Relaxed structures from a DFT study of these cases:
- bulk tetragonal (P42/nmc) HfO2; clamped to the polar phase's lattice in its (100) plane, pseudocubic indices, fourfold axis in the plane along the polar phase's long axis
- bulk rock-salt TiN; stress-free
- a shorted capacitor of tetragonal (P42/nmc) HfO2 (100) between Ti-ended TiN(111) electrodes; 8 cation planes thick, clamped to the polar phase's lattice, pseudocubic indices, fourfold axis in the plane along the polar phase's long axis, rock-salt TiN strained to fit the film, abrupt single-domain model

They can include metastable forms, forms that only their symmetry keeps from distorting, and reference structures, such as a clean host or a free molecule. Many lattices were held, and may come from another functional. Learned potentials proposed many of the starting structures, and made any amorphous part.

A periodic stack of film and electrode (48 Hf, 30 N, 96 O and 40 Ti atoms), relaxed in r2SCAN+rVV10 with its third lattice vector free:
214
Lattice="5.2214 0 0 0 15.0354 0 1.6097 0.9197 29.873" pbc="T T T"
Hf 5.124 0.053 0.064
Hf 2.5 2.489 0.08
Hf 0.118 5.07 0.112
Hf 2.696 12.512 0.1
O 1.483 13.949 1.034
O 3.655 1.133 1.149
O 4.064 3.667 1.072
O 3.793 6.226 1.103
O 1.134 11.391 1.106
O 1.039 1.414 1.15
O 1.431 3.885 1.341
O 3.882 8.713 1.266
O 1.262 8.889 1.275
O 3.734 11.197 1.346
O 4.07 13.681 1.284
O 1.18 6.384 1.37
Hf 2.665 5.125 2.436
Hf 5.112 7.572 2.445
Hf 5.135 2.549 2.492
Hf 2.523 9.991 2.479
Hf 5.2 12.43 2.474
Hf 2.56 14.987 2.488
O 0.996 13.771 3.649
O 1.508 1.21 3.709
O 4.113 1.228 3.682
O 3.554 3.726 3.65
O 4.188 6.251 3.713
O 1.511 11.247 3.726
O 0.981 8.685 3.795
O 3.584 8.78 3.776
O 4.152 11.294 3.818
O 3.589 13.788 3.776
O 0.906 3.63 3.879
O 1.61 6.119 3.88
Hf 2.522 2.51 4.969
Hf 5.212 5.023 5.043
Hf 2.558 7.499 5.046
Hf 5.171 9.987 5.035
Hf 2.581 12.498 5.011
Hf 5.164 15.021 4.953
O 3.583 1.228 6.21
O 0.967 1.251 6.231
O 4.135 3.74 6.25
O 0.996 11.271 6.25
O 1.525 13.785 6.211
O 4.145 13.757 6.243
O 1.542 3.749 6.313
O 3.625 6.244 6.282
O 1.008 6.26 6.327
O 4.137 8.745 6.293
O 1.524 8.765 6.286
O 3.599 11.252 6.286
Hf 5.183 2.504 7.515
Hf 2.568 10.002 7.542
Hf 5.171 12.522 7.504
Hf 2.558 15.038 7.483
Hf 2.579 4.997 7.56
Hf 5.172 7.498 7.568
O 0.985 13.778 8.746
O 1.534 1.248 8.757
O 4.134 1.24 8.761
O 0.987 3.739 8.817
O 3.609 3.746 8.815
O 1.537 6.244 8.83
O 4.148 6.247 8.822
O 0.998 8.758 8.801
O 3.603 8.753 8.798
O 1.525 11.265 8.774
O 4.141 11.268 8.779
O 3.596 13.774 8.754
Hf 5.177 10.019 10.035
Hf 2.572 12.524 10.009
Hf 5.164 15.024 10.016
Hf 2.558 2.482 10.061
Hf 5.185 4.983 10.093
Hf 2.572 7.499 10.073
O 1.515 13.763 11.249
O 0.979 1.239 11.261
O 3.607 1.247 11.327
O 1.552 3.737 11.343
O 3.598 6.265 11.335
O 1.526 8.752 11.325
O 4.145 8.77 11.291
O 0.999 11.259 11.289
O 3.608 11.277 11.284
O 4.119 13.779 11.295
O 4.157 3.76 11.366
O 0.996 6.238 11.365
Hf 2.572 10.036 12.541
Hf 5.185 12.523 12.53
Hf 2.53 14.999 12.534
Hf 5.219 2.475 12.607
Hf 2.576 5 12.623
Hf 5.16 7.522 12.567
O 1.615 1.359 13.694
O 0.908 13.905 13.696
O 4.149 6.235 13.803
O 3.59 8.729 13.76
O 4.158 11.243 13.8
O 1.539 11.338 13.779
O 4.187 1.26 13.927
O 1.009 3.778 13.866
O 3.625 3.758 13.895
O 1.521 6.251 13.926
O 1.009 8.775 13.85
O 3.552 13.771 13.864
Hf 2.605 2.436 15.085
Hf 5.178 5.032 15.088
Hf 2.54 7.59 15.101
Hf 5.215 10.027 15.097
Hf 2.628 12.449 15.132
Hf 5.073 14.894 15.142
O 1.087 1.1 16.233
O 4.005 8.822 16.231
O 1.337 13.636 16.206
O 3.668 6.338 16.293
O 1.256 11.131 16.3
O 3.856 11.305 16.311
O 1.477 3.57 16.425
O 4.082 3.849 16.427
O 3.676 1.315 16.505
O 1.034 6.069 16.542
O 1.384 8.629 16.47
O 3.945 13.792 16.474
Hf 5.239 2.495 17.496
Hf 2.614 4.93 17.512
Hf 5.044 7.506 17.477
Hf 2.398 14.949 17.464
Hf 2.673 10.096 17.584
Hf 5.283 12.32 17.59
O 1.256 1.339 18.827
O 1.14 13.699 18.838
O 3.875 6.053 18.856
O 3.748 8.734 18.858
O 1.146 7.422 19.023
O 3.749 15.006 18.999
Ti 4.651 10.496 20.021
Ti 2.044 11.933 20.029
Ti 2.029 2.995 20.068
Ti 4.641 4.407 20.077
Ti 4.692 1.409 20.217
Ti 2.082 5.988 20.231
Ti 2.091 8.904 20.218
Ti 4.704 13.524 20.2
Ti 2.018 14.998 20.25
Ti 4.622 7.431 20.268
N 5.555 11.955 21.248
N 2.93 1.467 21.286
N 5.553 2.955 21.268
N 2.942 4.438 21.269
N 5.541 5.931 21.298
N 5.533 8.968 21.276
N 2.946 10.469 21.254
N 2.925 13.459 21.262
N 5.53 14.983 21.349
N 2.919 7.456 21.367
Ti 6.416 10.486 22.446
Ti 3.8 11.943 22.433
Ti 6.423 1.46 22.488
Ti 3.805 2.964 22.462
Ti 6.413 4.425 22.46
Ti 3.803 5.937 22.488
Ti 6.435 7.459 22.533
Ti 3.804 8.975 22.497
Ti 6.404 13.459 22.464
Ti 3.821 14.983 22.517
N 4.673 1.455 23.733
N 2.063 2.947 23.725
N 4.675 4.439 23.716
N 2.069 5.948 23.735
N 4.67 7.47 23.733
N 4.674 10.465 23.725
N 2.066 11.955 23.698
N 4.678 13.459 23.717
N 2.057 14.981 23.714
N 2.06 8.974 23.752
Ti 5.527 5.946 24.932
Ti 2.913 13.47 24.917
Ti 2.935 1.468 24.989
Ti 5.543 2.93 24.987
Ti 2.925 4.434 24.96
Ti 2.944 7.47 24.986
Ti 5.548 8.987 25.018
Ti 2.932 10.443 25.004
Ti 5.544 11.955 24.953
Ti 5.546 14.993 24.961
N 3.818 5.946 26.1
N 6.429 13.474 26.082
N 6.406 1.457 26.179
N 3.795 2.94 26.181
N 6.418 4.427 26.163
N 6.422 7.47 26.188
N 3.793 8.974 26.202
N 6.401 10.462 26.196
N 3.815 11.962 26.173
N 3.807 14.999 26.151
Ti 4.656 4.485 27.232
Ti 2.108 5.931 27.199
Ti 2.035 12.026 27.231
Ti 4.726 13.499 27.182
Ti 2.044 14.942 27.219
Ti 4.643 7.406 27.25
Ti 4.706 1.488 27.371
Ti 2.097 2.9 27.38
Ti 2.082 8.997 27.422
Ti 4.696 10.435 27.429
O 2.981 13.51 28.427
O 5.598 5.924 28.451
O 2.87 4.557 28.621
O 2.988 7.233 28.611
O 5.599 12.199 28.592
O 5.473 14.879 28.594
Hf 4.065 8.616 29.859
Hf 6.674 10.841 29.866
